Relaxed point defects in In2WO6 (P212121)

Each is one defect in a periodic cell, named by the atoms that it adds and removes. Nearby atoms may have rearranged, and its site needn't be the most stable one. Unless it was free, the lattice is the bulk crystal's, which may come from another functional.

One interstitial W atom (In32O96W17, charge +6), loosely relaxed in r2SCAN:
145
Lattice="9.6609 0 0 4.8304 -8.9219 0 0 0 -20.5361" pbc="T T T"
O 10.673 -7.393 -20.256
O 6.197 -4.694 -20.252
O 5.875 -7.59 -20.164
O 11.036 -4.617 -20.237
O 5.953 -1.265 -20.214
O 0.977 -1.368 -19.977
W 9.747 -8.816 -19.566
In 9.642 -3.299 -19.454
W 14.428 -8.836 -19.45
In 4.859 -3.302 -19.432
In 7.342 -6.353 -19.29
In 12.057 -6.251 -19.118
O 4.359 -1.454 -18.421
O 8.459 -7.82 -18.289
O 13.538 -7.548 -18.302
O 8.597 -1.43 -18.311
O 8.443 -4.612 -18.199
O 3.45 -4.418 -18.225
O 10.868 -8.329 -17.912
O 6.267 -3.189 -17.638
O 10.853 -2.764 -17.475
O 0.97 -0.051 -17.549
O 6.201 -5.944 -17.444
O 10.978 -5.603 -17.399
In 6.592 -1.216 -17.208
In 2.85 -0.967 -17.174
W 7.224 -4.585 -16.77
W 2.548 -4.369 -16.574
W 9.603 -1.57 -16.616
In 9.695 -7.116 -16.49
In 4.784 -7.256 -16.378
O 3.468 -2.8 -16.075
O 8.511 -2.911 -16.03
O 8.427 -0.177 -15.901
O 8.343 -5.655 -15.668
O 3.588 -5.614 -15.728
O 8.366 -8.708 -15.62
O 6.221 -4.257 -15.194
O 1.118 -1.301 -15.216
O 6.071 -1.222 -15.177
O 11.037 -4.311 -15.067
O 11.123 -7.449 -14.904
O 6.135 -7.422 -14.774
In 4.801 -2.793 -14.337
W 7.317 -8.71 -14.008
In 9.703 -2.947 -14.025
W 7.124 -0.028 -14.045
In 12.013 -5.764 -13.701
In 7.121 -5.582 -13.739
O 3.379 -1.387 -13.502
O 8.249 -1.448 -13.453
O 13.122 -7.64 -13.336
O 8.293 -7.5 -13.128
O 3.787 -4.363 -13.148
O 8.592 -4.375 -12.974
O 1.246 -0.236 -12.653
O 5.912 -3.267 -12.553
O 6.032 -0.19 -12.625
O 10.853 -3.368 -12.371
O 10.65 -6.071 -12.151
O 5.819 -6.023 -12.204
In 7.231 -2.005 -11.57
In 2.41 -1.87 -11.608
In 4.814 -7.822 -11.493
W 4.777 -4.556 -11.469
In 9.671 -7.806 -11.285
W 9.681 -4.621 -11.323
O 3.705 -5.902 -10.785
O 8.558 -5.926 -10.663
O 3.772 -3.156 -10.694
O 8.652 -3.178 -10.629
O 8.28 -0.251 -10.619
O 3.464 -0.243 -10.572
O 5.969 -4.269 -10.033
O 10.815 -4.336 -9.896
O 1.28 -1.314 -9.907
O 6.114 -1.304 -9.925
O 6.111 -7.521 -9.749
O 10.984 -7.505 -9.654
W 7.167 -8.888 -8.993
W 7.247 -0.007 -8.999
In 12.113 -5.67 -8.894
In 7.197 -5.62 -8.933
In 4.823 -2.565 -8.893
In 9.698 -2.582 -8.845
O 8.247 -7.461 -8.366
O 13.151 -7.493 -8.384
O 3.767 -4.272 -7.995
O 8.574 -4.278 -7.976
O 3.434 -1.267 -8.05
O 8.287 -1.284 -8.04
O 1.286 -0.202 -7.432
O 6.155 -0.218 -7.442
O 5.9 -5.854 -7.257
O 10.742 -5.859 -7.246
O 5.926 -3.097 -7.139
O 10.763 -3.107 -7.11
In 9.643 -7.668 -6.812
In 4.802 -7.648 -6.754
W 4.819 -4.496 -6.406
W 9.632 -4.528 -6.405
In 2.416 -1.714 -6.151
In 7.246 -1.717 -6.123
O 3.733 -5.973 -5.836
O 8.558 -5.988 -5.835
O 3.72 -0.103 -5.477
O 3.724 -3.254 -5.441
O 8.568 -3.255 -5.432
O 8.561 -0.109 -5.443
O 5.889 -7.667 -4.804
O 10.718 -7.675 -4.844
O 10.751 -4.563 -4.826
O 5.915 -4.544 -4.828
O 1.13 -1.464 -4.433
O 5.933 -1.475 -4.438
In 7.237 -6.111 -4.193
In 12.075 -6.134 -4.191
W 0.016 -0.029 -3.915
W 4.818 -0.017 -3.945
In 4.819 -3.159 -3.559
In 9.711 -3.181 -3.555
O 8.476 -7.553 -3.189
O 13.31 -7.575 -3.148
O 3.756 -1.362 -3.005
O 8.604 -1.403 -3.025
O 8.41 -4.644 -2.786
O 3.627 -4.675 -2.746
O 10.663 -8.627 -2.302
O 11.101 -5.637 -2.267
O 5.808 -8.671 -2.232
O 6.279 -5.706 -2.235
O 6.203 -2.977 -1.957
O 11.061 -2.963 -1.923
In 9.605 -6.857 -1.586
In 4.762 -6.877 -1.524
In 7.194 -1.094 -1.522
In 2.366 -1.113 -1.418
W 2.475 -4.375 -1.261
W 7.279 -4.355 -1.301
O 3.507 -2.951 -0.514
O 8.296 -2.956 -0.514
O 8.435 -5.681 -0.366
O 8.416 -8.713 -0.259
O 3.535 -5.744 -0.311
O 13.204 -8.775 -0.202

One interstitial W atom (In32O96W17, charge +5, atomic moments summing to 1 μB), loosely relaxed in r2SCAN:
145
Lattice="9.6609 0 0 4.8304 -8.9219 0 0 0 -20.5361" pbc="T T T"
O 6.183 -4.709 -20.267
O 11.013 -4.629 -20.266
O 10.679 -7.428 -20.24
O 5.996 -1.278 -20.172
O 5.886 -7.595 -20.14
O 0.994 -1.365 -19.97
W 9.737 -8.853 -19.537
W 14.432 -8.842 -19.428
In 4.862 -3.334 -19.423
In 9.69 -3.291 -19.381
In 7.33 -6.328 -19.248
In 12.047 -6.246 -19.14
O 4.204 -1.503 -18.557
O 8.464 -7.819 -18.303
O 13.501 -7.564 -18.314
O 8.635 -1.439 -18.302
O 8.424 -4.613 -18.218
O 3.445 -4.465 -18.235
O 10.808 -8.423 -17.866
O 6.223 -3.165 -17.632
O 10.913 -2.82 -17.452
O 0.978 -0.002 -17.532
O 6.208 -5.895 -17.431
O 10.966 -5.645 -17.413
In 2.826 -1.009 -17.189
In 6.695 -1.231 -17.146
W 7.251 -4.517 -16.736
W 2.5 -4.335 -16.609
W 9.631 -1.505 -16.568
In 9.68 -7.133 -16.489
In 4.779 -7.199 -16.389
O 8.448 -2.93 -16.059
O 3.49 -2.825 -16.07
O 8.396 -0.113 -15.836
O 8.334 -5.671 -15.667
O 3.538 -5.604 -15.72
O 8.356 -8.745 -15.637
O 6.198 -4.283 -15.162
O 1.15 -1.277 -15.182
O 11.016 -4.333 -15.069
O 6.071 -1.232 -15.14
O 11.093 -7.459 -14.883
O 6.141 -7.427 -14.769
In 4.798 -2.803 -14.338
In 9.62 -3.013 -14.095
W 7.322 -8.721 -14.019
W 7.139 -0.016 -14.049
In 12.024 -5.763 -13.736
In 7.112 -5.629 -13.749
O 3.385 -1.391 -13.489
O 8.259 -1.448 -13.444
O 13.121 -7.628 -13.312
O 8.328 -7.506 -13.163
O 3.753 -4.339 -13.124
O 8.539 -4.385 -12.964
O 1.279 -0.194 -12.626
O 6.053 -0.199 -12.603
O 5.878 -3.239 -12.522
O 10.763 -3.311 -12.384
O 5.804 -6.008 -12.2
O 10.655 -6.037 -12.169
In 7.248 -1.993 -11.582
In 2.402 -1.877 -11.622
In 4.8 -7.806 -11.488
W 4.77 -4.543 -11.47
In 9.672 -7.797 -11.322
W 9.677 -4.606 -11.34
O 3.702 -5.903 -10.779
O 8.562 -5.936 -10.68
O 3.734 -3.167 -10.67
O 8.612 -3.202 -10.6
O 8.306 -0.262 -10.601
O 3.483 -0.25 -10.573
O 5.949 -4.269 -10.022
O 10.807 -4.333 -9.908
O 1.304 -1.326 -9.896
O 6.137 -1.318 -9.91
O 6.122 -7.523 -9.757
O 10.999 -7.507 -9.687
W 7.18 -8.886 -9.003
In 7.21 -5.614 -8.954
W 7.24 0 -9.004
In 12.117 -5.658 -8.908
In 4.812 -2.564 -8.9
In 9.681 -2.572 -8.855
O 8.258 -7.451 -8.376
O 13.146 -7.478 -8.383
O 3.754 -4.258 -7.988
O 8.568 -4.268 -7.973
O 8.305 -1.257 -8.022
O 3.454 -1.247 -8.038
O 1.3 -0.19 -7.437
O 6.156 -0.203 -7.447
O 10.736 -5.851 -7.263
O 5.898 -5.844 -7.277
O 5.927 -3.087 -7.148
O 10.761 -3.097 -7.121
In 9.634 -7.662 -6.807
In 4.804 -7.646 -6.764
W 4.827 -4.49 -6.412
W 9.638 -4.52 -6.41
In 2.422 -1.713 -6.153
In 7.251 -1.712 -6.133
O 3.74 -5.969 -5.839
O 8.561 -5.98 -5.832
O 3.722 -0.098 -5.47
O 3.737 -3.245 -5.44
O 8.574 -3.244 -5.434
O 8.559 -0.098 -5.435
O 10.731 -7.68 -4.86
O 5.902 -7.672 -4.82
O 10.76 -4.552 -4.841
O 5.931 -4.538 -4.843
O 5.941 -1.479 -4.451
O 1.13 -1.458 -4.438
In 7.24 -6.115 -4.184
In 12.079 -6.132 -4.194
W 0.015 -0.016 -3.911
W 4.827 -0.019 -3.941
In 4.849 -3.164 -3.555
In 9.719 -3.17 -3.563
O 8.506 -7.543 -3.192
O 13.344 -7.55 -3.147
O 3.774 -1.358 -3.003
O 8.618 -1.383 -3.002
O 3.596 -4.65 -2.782
O 8.408 -4.625 -2.798
O 10.696 -8.634 -2.316
O 6.265 -5.68 -2.264
O 11.082 -5.636 -2.291
O 5.84 -8.66 -2.24
O 6.214 -2.973 -1.941
O 11.054 -2.951 -1.926
In 9.637 -6.891 -1.56
In 4.807 -6.889 -1.498
In 7.196 -1.108 -1.488
In 2.374 -1.117 -1.408
W 2.471 -4.375 -1.279
W 7.308 -4.36 -1.291
O 3.515 -2.979 -0.534
O 8.325 -2.998 -0.485
O 8.388 -5.744 -0.396
O 8.457 -8.73 -0.292
O 3.52 -5.76 -0.344
O 13.232 -8.782 -0.21

One interstitial In atom (In33O96W16, charge +3), loosely relaxed in r2SCAN:
145
Lattice="9.6609 0 0 4.8304 -8.9219 0 0 0 -20.5361" pbc="T T T"
O 10.705 -7.475 -20.198
O 6.183 -4.688 -20.25
O 11.003 -4.621 -20.246
O 5.904 -7.568 -20.139
O 5.974 -1.322 -20.12
O 1.041 -1.355 -20.037
W 9.725 -8.891 -19.458
W 4.807 -8.861 -19.425
In 4.858 -3.336 -19.362
In 9.671 -3.27 -19.347
In 7.317 -6.31 -19.183
In 12.06 -6.278 -19.137
O 4.008 -1.508 -18.66
O 8.599 -1.459 -18.484
O 8.51 -7.764 -18.288
O 13.489 -7.607 -18.321
O 3.491 -4.559 -18.224
O 8.4 -4.593 -18.185
O 10.762 -8.548 -17.814
O 5.908 -8.844 -17.623
O 6.168 -3.143 -17.581
O 11.026 -2.912 -17.531
O 6.193 -5.85 -17.402
O 10.976 -5.717 -17.4
In 6.87 -1.258 -17.083
In 2.814 -1.078 -17.091
W 7.264 -4.466 -16.663
W 2.488 -4.361 -16.63
In 9.679 -1.492 -16.63
In 9.665 -7.173 -16.455
In 4.807 -7.206 -16.403
O 3.55 -2.89 -16.063
O 8.343 -2.952 -15.95
O 8.324 -0.01 -15.806
O 8.336 -5.69 -15.668
O 3.523 -5.641 -15.711
O 8.391 -8.765 -15.611
O 6.166 -4.358 -15.108
O 11.009 -4.337 -15.089
O 6.079 -1.228 -15.103
O 1.32 -1.327 -15.023
O 6.133 -7.465 -14.751
O 11.046 -7.43 -14.813
In 4.822 -2.808 -14.326
W 12.003 -8.906 -14.083
In 9.658 -2.938 -14.12
W 7.236 -8.862 -14.042
In 7.179 -5.731 -13.749
In 12.032 -5.74 -13.741
O 3.471 -1.389 -13.387
O 8.299 -1.401 -13.421
O 13.125 -7.591 -13.279
O 8.267 -7.566 -13.168
O 3.762 -4.33 -13.097
O 8.551 -4.365 -12.989
O 6.1 -0.201 -12.589
O 5.886 -3.231 -12.485
O 1.276 -0.214 -12.546
O 10.778 -3.324 -12.396
O 5.828 -5.999 -12.179
O 10.65 -6.03 -12.174
In 2.407 -1.907 -11.587
In 7.255 -1.94 -11.601
In 4.794 -7.795 -11.488
W 4.803 -4.541 -11.471
In 9.638 -7.816 -11.427
W 9.647 -4.605 -11.374
O 3.711 -5.901 -10.767
O 8.548 -5.935 -10.691
O 3.743 -3.185 -10.635
O 8.606 -3.18 -10.625
O 8.312 -0.247 -10.569
O 3.494 -0.253 -10.534
O 5.951 -4.282 -9.986
O 10.775 -4.324 -9.914
O 1.307 -1.341 -9.865
O 6.143 -1.34 -9.892
O 6.121 -7.533 -9.735
O 10.964 -7.531 -9.719
W 7.19 -8.893 -8.995
W 12.04 -8.912 -9.006
In 12.098 -5.653 -8.945
In 7.207 -5.631 -8.937
In 4.82 -2.586 -8.88
In 9.656 -2.586 -8.856
O 13.111 -7.472 -8.358
O 8.251 -7.456 -8.339
O 3.741 -4.284 -7.964
O 8.559 -4.283 -7.96
O 3.455 -1.266 -8.022
O 8.287 -1.266 -8.018
O 1.305 -0.197 -7.417
O 6.143 -0.205 -7.433
O 5.886 -5.858 -7.256
O 10.728 -5.856 -7.27
O 5.916 -3.103 -7.119
O 10.752 -3.104 -7.113
In 4.791 -7.663 -6.751
In 9.633 -7.665 -6.773
W 4.807 -4.509 -6.386
W 9.643 -4.524 -6.399
In 2.422 -1.707 -6.142
In 7.251 -1.712 -6.126
O 3.728 -5.983 -5.804
O 8.562 -5.985 -5.809
O 3.725 -3.253 -5.422
O 8.57 -3.253 -5.427
O 3.737 -0.109 -5.445
O 8.568 -0.109 -5.423
O 5.907 -7.68 -4.806
O 10.741 -7.691 -4.833
O 5.915 -4.558 -4.817
O 10.752 -4.569 -4.824
O 1.125 -1.482 -4.44
O 5.936 -1.501 -4.444
In 7.247 -6.126 -4.152
In 12.074 -6.144 -4.142
W 0.03 -0.034 -3.885
W 4.844 -0.036 -3.903
In 4.835 -3.184 -3.52
In 9.703 -3.187 -3.539
O 8.529 -7.557 -3.164
O 13.354 -7.572 -3.13
O 3.772 -1.372 -2.978
O 8.613 -1.395 -2.994
O 3.569 -4.679 -2.786
O 8.39 -4.646 -2.799
O 10.726 -8.681 -2.298
O 5.869 -8.693 -2.245
O 6.261 -5.71 -2.231
O 11.055 -5.675 -2.243
O 6.22 -2.989 -1.931
O 11.072 -2.964 -1.936
In 9.628 -6.959 -1.475
In 4.804 -6.931 -1.461
In 7.225 -1.142 -1.415
W 2.45 -4.393 -1.252
W 7.303 -4.386 -1.262
In 2.405 -1.13 -1.336
O 3.533 -3.011 -0.535
O 8.344 -2.999 -0.515
O 8.395 -5.725 -0.352
O 8.506 -8.673 -0.309
O 13.29 -8.74 -0.259
O 3.519 -5.763 -0.34

One interstitial In atom (In33O96W16, charge +1), loosely relaxed in r2SCAN:
145
Lattice="9.6609 0 0 4.8304 -8.9219 0 0 0 -20.5361" pbc="T T T"
O 6.113 -4.951 -20.516
O 11.005 -4.643 -20.253
O 6.043 -1.087 -20.166
O 5.914 -7.623 -20.1
O 10.577 -7.441 -20.107
O 1.041 -1.452 -20.026
In 4.355 -3.653 -19.521
In 6.824 -2.877 -19.281
W 0.033 -0.032 -19.309
W 4.793 -0.042 -19.262
In 7.314 -6.286 -19.178
In 9.805 -3.306 -19.228
In 12.02 -6.426 -19.131
O 3.776 -1.488 -18.688
O 8.512 -1.561 -18.616
O 13.399 -7.758 -18.252
O 8.193 -4.45 -18.333
O 8.572 -7.63 -18.243
O 3.429 -4.876 -18.152
O 5.877 -8.849 -17.69
O 10.73 -8.802 -17.697
O 11.096 -3.102 -17.541
O 6.219 -5.793 -17.36
O 10.911 -5.85 -17.317
O 6.273 -2.939 -17.165
In 2.501 -1.291 -16.992
In 7.415 -1.133 -16.82
W 12.056 -4.479 -16.567
W 7.265 -4.4 -16.478
In 9.645 -7.284 -16.355
In 4.861 -7.213 -16.407
O 3.52 -2.996 -16.045
O 8.468 -2.976 -15.978
O 8.346 -8.856 -15.672
O 13.241 -8.743 -15.563
O 3.525 -5.708 -15.642
O 8.399 -5.671 -15.639
O 1.345 -1.248 -15.056
O 6.169 -4.398 -14.973
O 10.989 -4.397 -15.024
O 6.188 -1.199 -14.98
O 6.193 -7.408 -14.724
O 10.998 -7.418 -14.672
In 4.828 -2.753 -14.371
In 9.684 -2.776 -14.296
W 7.195 -8.897 -14.098
W 12.05 -8.849 -13.998
In 7.292 -5.775 -13.676
In 12.082 -5.735 -13.698
O 3.52 -1.368 -13.37
O 8.364 -1.35 -13.328
O 8.331 -7.578 -13.203
O 13.148 -7.527 -13.136
O 3.761 -4.276 -13.073
O 8.582 -4.277 -13.034
O 5.885 -3.199 -12.481
O 10.74 -3.222 -12.459
O 1.312 -0.183 -12.536
O 6.151 -0.175 -12.468
O 5.864 -5.964 -12.148
O 10.686 -5.966 -12.146
In 2.448 -1.895 -11.615
In 7.266 -1.919 -11.602
In 4.83 -7.774 -11.459
In 9.628 -7.768 -11.477
W 4.833 -4.506 -11.492
W 9.665 -4.519 -11.455
O 3.739 -5.872 -10.759
O 8.559 -5.883 -10.752
O 3.75 -3.168 -10.62
O 8.589 -3.164 -10.609
O 3.529 -0.237 -10.529
O 8.37 -0.241 -10.518
O 10.789 -4.253 -9.957
O 5.962 -4.248 -9.979
O 1.344 -1.324 -9.88
O 6.178 -1.342 -9.864
O 6.149 -7.518 -9.734
O 10.976 -7.524 -9.744
W 7.232 -8.891 -9.009
W 12.05 -8.886 -9.024
In 7.233 -5.622 -8.997
In 12.108 -5.612 -9.01
In 4.834 -2.589 -8.885
In 9.661 -2.552 -8.885
O 8.282 -7.439 -8.367
O 13.104 -7.433 -8.364
O 3.74 -4.272 -7.97
O 8.57 -4.279 -7.998
O 3.486 -1.253 -8.021
O 8.323 -1.233 -8.006
O 1.335 -0.193 -7.432
O 6.165 -0.2 -7.437
O 5.901 -5.852 -7.294
O 10.745 -5.852 -7.326
O 5.931 -3.1 -7.132
O 10.769 -3.101 -7.147
In 4.798 -7.672 -6.792
In 9.654 -7.671 -6.796
W 9.669 -4.529 -6.463
W 4.828 -4.513 -6.405
In 2.435 -1.71 -6.152
In 7.261 -1.694 -6.149
O 8.579 -5.997 -5.873
O 3.745 -5.995 -5.836
O 8.567 -3.26 -5.496
O 3.743 -0.106 -5.478
O 3.74 -3.257 -5.439
O 8.574 -0.095 -5.435
O 5.93 -7.712 -4.866
O 10.752 -7.713 -4.874
O 10.749 -4.595 -4.873
O 5.918 -4.569 -4.844
O 1.114 -1.5 -4.485
O 5.928 -1.532 -4.482
In 7.27 -6.184 -4.24
In 12.081 -6.184 -4.197
W 4.846 -0.071 -3.927
W 0.048 -0.023 -3.896
In 9.651 -3.195 -3.634
In 4.821 -3.22 -3.501
O 8.553 -7.599 -3.187
O 13.395 -7.572 -3.137
O 3.759 -1.388 -3.026
O 8.618 -1.404 -3.046
O 3.463 -4.693 -2.875
O 8.359 -4.709 -2.943
O 6.204 -5.82 -2.377
O 5.902 -8.736 -2.279
O 10.764 -8.731 -2.347
O 10.974 -5.787 -2.285
O 6.263 -3.02 -1.972
O 10.921 -3.029 -1.975
In 9.608 -7.148 -1.399
In 4.797 -7 -1.361
W 7.273 -4.552 -1.402
W 11.942 -4.479 -1.354
In 7.306 -1.124 -1.436
In 2.404 -1.167 -1.323
O 3.396 -3.01 -0.744
O 3.489 -5.707 -0.354
O 8.421 -5.737 -0.439
O 8.209 -3.06 -0.413
O 8.493 -8.725 -0.277
O 13.38 -8.702 -0.282

One interstitial In atom (In33O96W16, charge +2, atomic moments summing to 1 μB), loosely relaxed in r2SCAN:
145
Lattice="9.6609 0 0 4.8304 -8.9219 0 0 0 -20.5361" pbc="T T T"
O 6.185 -4.663 -20.25
O 5.899 -7.53 -20.198
O 10.712 -7.472 -20.186
O 10.993 -4.617 -20.243
O 5.982 -1.315 -20.098
O 1.065 -1.378 -20.019
W 4.827 -8.883 -19.39
W 9.733 -8.887 -19.447
In 4.845 -3.335 -19.368
In 9.655 -3.262 -19.364
In 7.286 -6.349 -19.214
In 12.091 -6.286 -19.149
O 3.999 -1.511 -18.66
O 8.567 -1.517 -18.457
O 8.517 -7.758 -18.283
O 13.477 -7.619 -18.296
O 3.5 -4.567 -18.214
O 8.39 -4.61 -18.188
O 10.751 -8.568 -17.787
O 5.928 -8.844 -17.556
O 6.146 -3.164 -17.569
O 11.026 -2.934 -17.519
O 6.194 -5.862 -17.399
O 10.986 -5.731 -17.402
In 6.876 -1.284 -17.09
In 2.817 -1.075 -17.088
W 7.262 -4.482 -16.68
W 2.474 -4.361 -16.635
In 9.676 -1.501 -16.634
In 9.665 -7.172 -16.455
In 4.801 -7.207 -16.41
O 3.544 -2.894 -16.057
O 8.335 -2.955 -15.947
O 8.32 -0.014 -15.778
O 8.337 -5.693 -15.662
O 3.516 -5.644 -15.701
O 8.395 -8.77 -15.598
O 6.164 -4.37 -15.106
O 11.002 -4.344 -15.081
O 6.082 -1.236 -15.101
O 1.317 -1.335 -15.014
O 11.033 -7.433 -14.795
O 6.126 -7.471 -14.742
In 4.823 -2.816 -14.329
W 12.011 -8.911 -14.095
In 9.644 -2.952 -14.122
W 7.226 -8.871 -14.049
In 7.175 -5.736 -13.756
In 12.035 -5.745 -13.747
O 3.478 -1.39 -13.379
O 8.302 -1.409 -13.41
O 13.125 -7.595 -13.272
O 8.26 -7.57 -13.165
O 3.756 -4.329 -13.089
O 8.547 -4.374 -12.984
O 6.108 -0.211 -12.587
O 5.885 -3.236 -12.482
O 1.275 -0.218 -12.541
O 10.77 -3.322 -12.395
O 5.825 -5.999 -12.178
O 10.655 -6.026 -12.172
In 2.409 -1.909 -11.591
In 7.252 -1.936 -11.6
In 4.793 -7.797 -11.49
W 4.802 -4.542 -11.468
In 9.641 -7.824 -11.444
W 9.646 -4.607 -11.371
O 3.71 -5.902 -10.762
O 8.548 -5.938 -10.689
O 3.742 -3.186 -10.631
O 8.603 -3.181 -10.624
O 8.314 -0.245 -10.568
O 3.499 -0.254 -10.535
O 5.952 -4.284 -9.985
O 10.776 -4.323 -9.914
O 1.312 -1.345 -9.869
O 6.141 -1.34 -9.892
O 6.126 -7.532 -9.743
O 10.964 -7.531 -9.732
W 7.193 -8.892 -8.997
W 12.038 -8.908 -9.005
In 7.21 -5.63 -8.931
In 12.097 -5.65 -8.936
In 4.822 -2.586 -8.875
In 9.659 -2.587 -8.856
O 13.11 -7.469 -8.359
O 8.252 -7.456 -8.336
O 3.741 -4.277 -7.967
O 8.56 -4.283 -7.966
O 3.457 -1.263 -8.022
O 8.284 -1.267 -8.03
O 1.301 -0.2 -7.434
O 6.141 -0.198 -7.439
O 5.88 -5.855 -7.265
O 10.721 -5.859 -7.274
O 5.922 -3.098 -7.122
O 10.755 -3.108 -7.119
In 9.628 -7.665 -6.757
In 4.791 -7.663 -6.746
W 4.808 -4.503 -6.379
W 9.639 -4.522 -6.392
In 2.42 -1.7 -6.14
In 7.256 -1.697 -6.122
O 3.724 -5.971 -5.812
O 8.554 -5.979 -5.81
O 8.565 -3.253 -5.436
O 3.732 -3.244 -5.426
O 3.739 -0.107 -5.442
O 8.577 -0.111 -5.448
O 5.924 -7.685 -4.838
O 10.742 -7.689 -4.833
O 5.915 -4.554 -4.82
O 10.749 -4.569 -4.828
O 1.114 -1.5 -4.473
O 5.93 -1.499 -4.453
In 7.238 -6.13 -4.14
In 12.076 -6.143 -4.14
W 0.044 -0.028 -3.88
W 4.845 -0.038 -3.885
In 4.842 -3.175 -3.506
In 9.698 -3.178 -3.535
O 13.385 -7.553 -3.165
O 8.535 -7.547 -3.163
O 3.769 -1.362 -2.972
O 8.609 -1.381 -3.018
O 3.544 -4.651 -2.81
O 8.376 -4.638 -2.816
O 5.916 -8.72 -2.301
O 10.735 -8.679 -2.3
O 6.227 -5.691 -2.235
O 11.055 -5.68 -2.242
O 11.059 -2.957 -1.93
O 6.237 -2.949 -1.932
In 9.629 -6.958 -1.464
In 4.798 -6.973 -1.423
In 7.283 -1.097 -1.367
W 2.446 -4.392 -1.253
W 7.284 -4.378 -1.27
In 2.399 -1.136 -1.298
O 3.531 -2.997 -0.54
O 8.347 -2.997 -0.532
O 13.345 -8.644 -0.354
O 8.386 -5.716 -0.365
O 8.521 -8.671 -0.306
O 3.525 -5.706 -0.339

O in place of one W atom (In32O97W15, charge +2, atomic moments summing to 1.7 μB), loosely relaxed in r2SCAN:
144
Lattice="9.6609 0 0 4.8304 -8.9219 0 0 0 -20.5361" pbc="T T T"
O 6.16 -4.719 -20.299
O 10.81 -7.649 -20.211
O 10.975 -4.627 -20.24
O 5.907 -7.637 -20.143
O 5.938 -1.441 -20.026
O 1.056 -1.448 -19.924
In 4.869 -3.344 -19.253
W 4.883 -0.061 -19.259
In 7.271 -6.387 -19.167
In 12.062 -6.337 -19.162
In 9.653 -3.317 -19.18
W 9.633 -0.024 -19.225
O 3.819 -1.48 -18.615
O 8.582 -1.478 -18.612
O 8.656 -7.663 -18.286
O 13.415 -7.662 -18.28
O 8.328 -4.687 -18.253
O 3.513 -4.655 -18.243
O 5.908 -8.746 -17.686
O 10.783 -8.744 -17.719
O 6.184 -3.107 -17.567
O 11.017 -3.083 -17.535
O 6.152 -5.861 -17.409
O 10.987 -5.833 -17.405
In 2.44 -1.276 -17.013
In 7.252 -1.304 -16.976
W 7.25 -4.454 -16.658
W 2.447 -4.424 -16.654
In 4.821 -7.238 -16.372
In 9.659 -7.23 -16.391
O 3.522 -2.957 -16.076
O 8.342 -2.979 -16.086
O 8.317 -8.818 -15.709
O 13.146 -8.821 -15.7
O 3.505 -5.69 -15.698
O 8.33 -5.696 -15.703
O 6.147 -4.371 -15.106
O 10.987 -4.368 -15.103
O 1.309 -1.229 -15.098
O 6.134 -1.227 -15.093
O 6.135 -7.411 -14.72
O 10.966 -7.413 -14.729
In 4.827 -2.776 -14.386
In 9.652 -2.784 -14.402
W 7.21 -8.889 -14.138
W 12.045 -8.878 -14.124
In 7.206 -5.739 -13.77
In 12.032 -5.731 -13.772
O 3.494 -1.367 -13.408
O 8.321 -1.37 -13.411
O 8.287 -7.548 -13.248
O 13.118 -7.544 -13.244
O 3.727 -4.286 -13.108
O 8.559 -4.29 -13.118
O 1.295 -0.191 -12.568
O 6.124 -0.189 -12.557
O 5.861 -3.206 -12.501
O 10.692 -3.212 -12.511
O 10.662 -5.956 -12.186
O 5.835 -5.948 -12.181
In 2.389 -1.878 -11.653
In 4.812 -7.765 -11.55
In 9.615 -7.77 -11.552
In 7.217 -1.873 -11.647
W 4.779 -4.509 -11.522
W 9.614 -4.511 -11.533
O 3.692 -5.862 -10.788
O 8.526 -5.869 -10.795
O 8.531 -3.151 -10.678
O 3.705 -3.145 -10.665
O 8.339 -0.182 -10.56
O 3.504 -0.205 -10.55
O 5.898 -4.239 -9.982
O 10.733 -4.243 -9.995
O 1.294 -1.298 -9.898
O 6.17 -1.296 -9.854
O 6.107 -7.502 -9.761
O 10.94 -7.492 -9.762
W 7.186 -8.872 -9.051
W 12.047 -8.82 -9.061
In 7.204 -5.608 -9.042
In 12.031 -5.589 -9.026
In 4.798 -2.562 -8.95
In 9.615 -2.579 -8.956
O 8.239 -7.415 -8.379
O 13.103 -7.383 -8.375
O 3.437 -1.259 -8.073
O 8.342 -1.198 -8.058
O 8.522 -4.257 -7.99
O 3.659 -4.241 -7.96
O 1.35 -0.151 -7.405
O 6.224 -0.079 -7.393
O 5.839 -5.824 -7.293
O 10.702 -5.848 -7.262
O 5.876 -3.08 -7.164
O 10.704 -3.114 -7.184
In 4.776 -7.661 -6.764
In 9.591 -7.635 -6.805
W 4.779 -4.475 -6.457
W 9.596 -4.494 -6.432
In 7.315 -1.672 -6.262
In 2.383 -1.787 -6.223
O 8.48 -5.959 -5.905
O 3.729 -5.983 -5.787
O 3.979 -0.354 -5.66
O 3.683 -3.276 -5.382
O 8.553 -3.225 -5.433
O 8.581 -0.087 -5.396
O 5.905 -4.493 -4.867
O 5.962 -7.674 -4.796
O 10.708 -4.56 -4.837
O 5.79 -1.605 -4.739
O 4.876 -0.526 -4.579
O 1.128 -1.488 -4.489
O 10.226 -7.231 -4.361
In 7.201 -6.017 -4.234
In 12.211 -5.933 -4.051
W 0.069 -0.027 -3.864
O 9.16 -7.163 -3.537
In 4.929 -3.151 -3.518
In 9.708 -3.17 -3.501
O 13.395 -7.542 -3.125
O 8.375 -4.663 -2.862
O 8.649 -1.355 -2.927
O 3.585 -4.534 -2.77
O 4.418 -1.13 -2.363
O 6.014 -8.736 -2.296
O 6.267 -5.803 -2.273
O 11.117 -5.703 -2.166
O 5.479 -0.35 -2.092
O 6.332 -3.038 -1.959
O 11.15 -2.902 -1.939
In 9.734 -7.106 -1.398
In 4.835 -7.048 -1.362
W 7.313 -4.506 -1.248
W 2.458 -4.366 -1.159
In 7.392 -1.315 -1.14
In 2.333 -1.09 -1.02
O 8.412 -3.14 -0.486
O 8.393 -5.849 -0.42
O 3.556 -5.725 -0.352
O 3.536 -2.989 -0.445
O 13.393 -8.718 -0.284
O 8.528 -8.633 -0.215
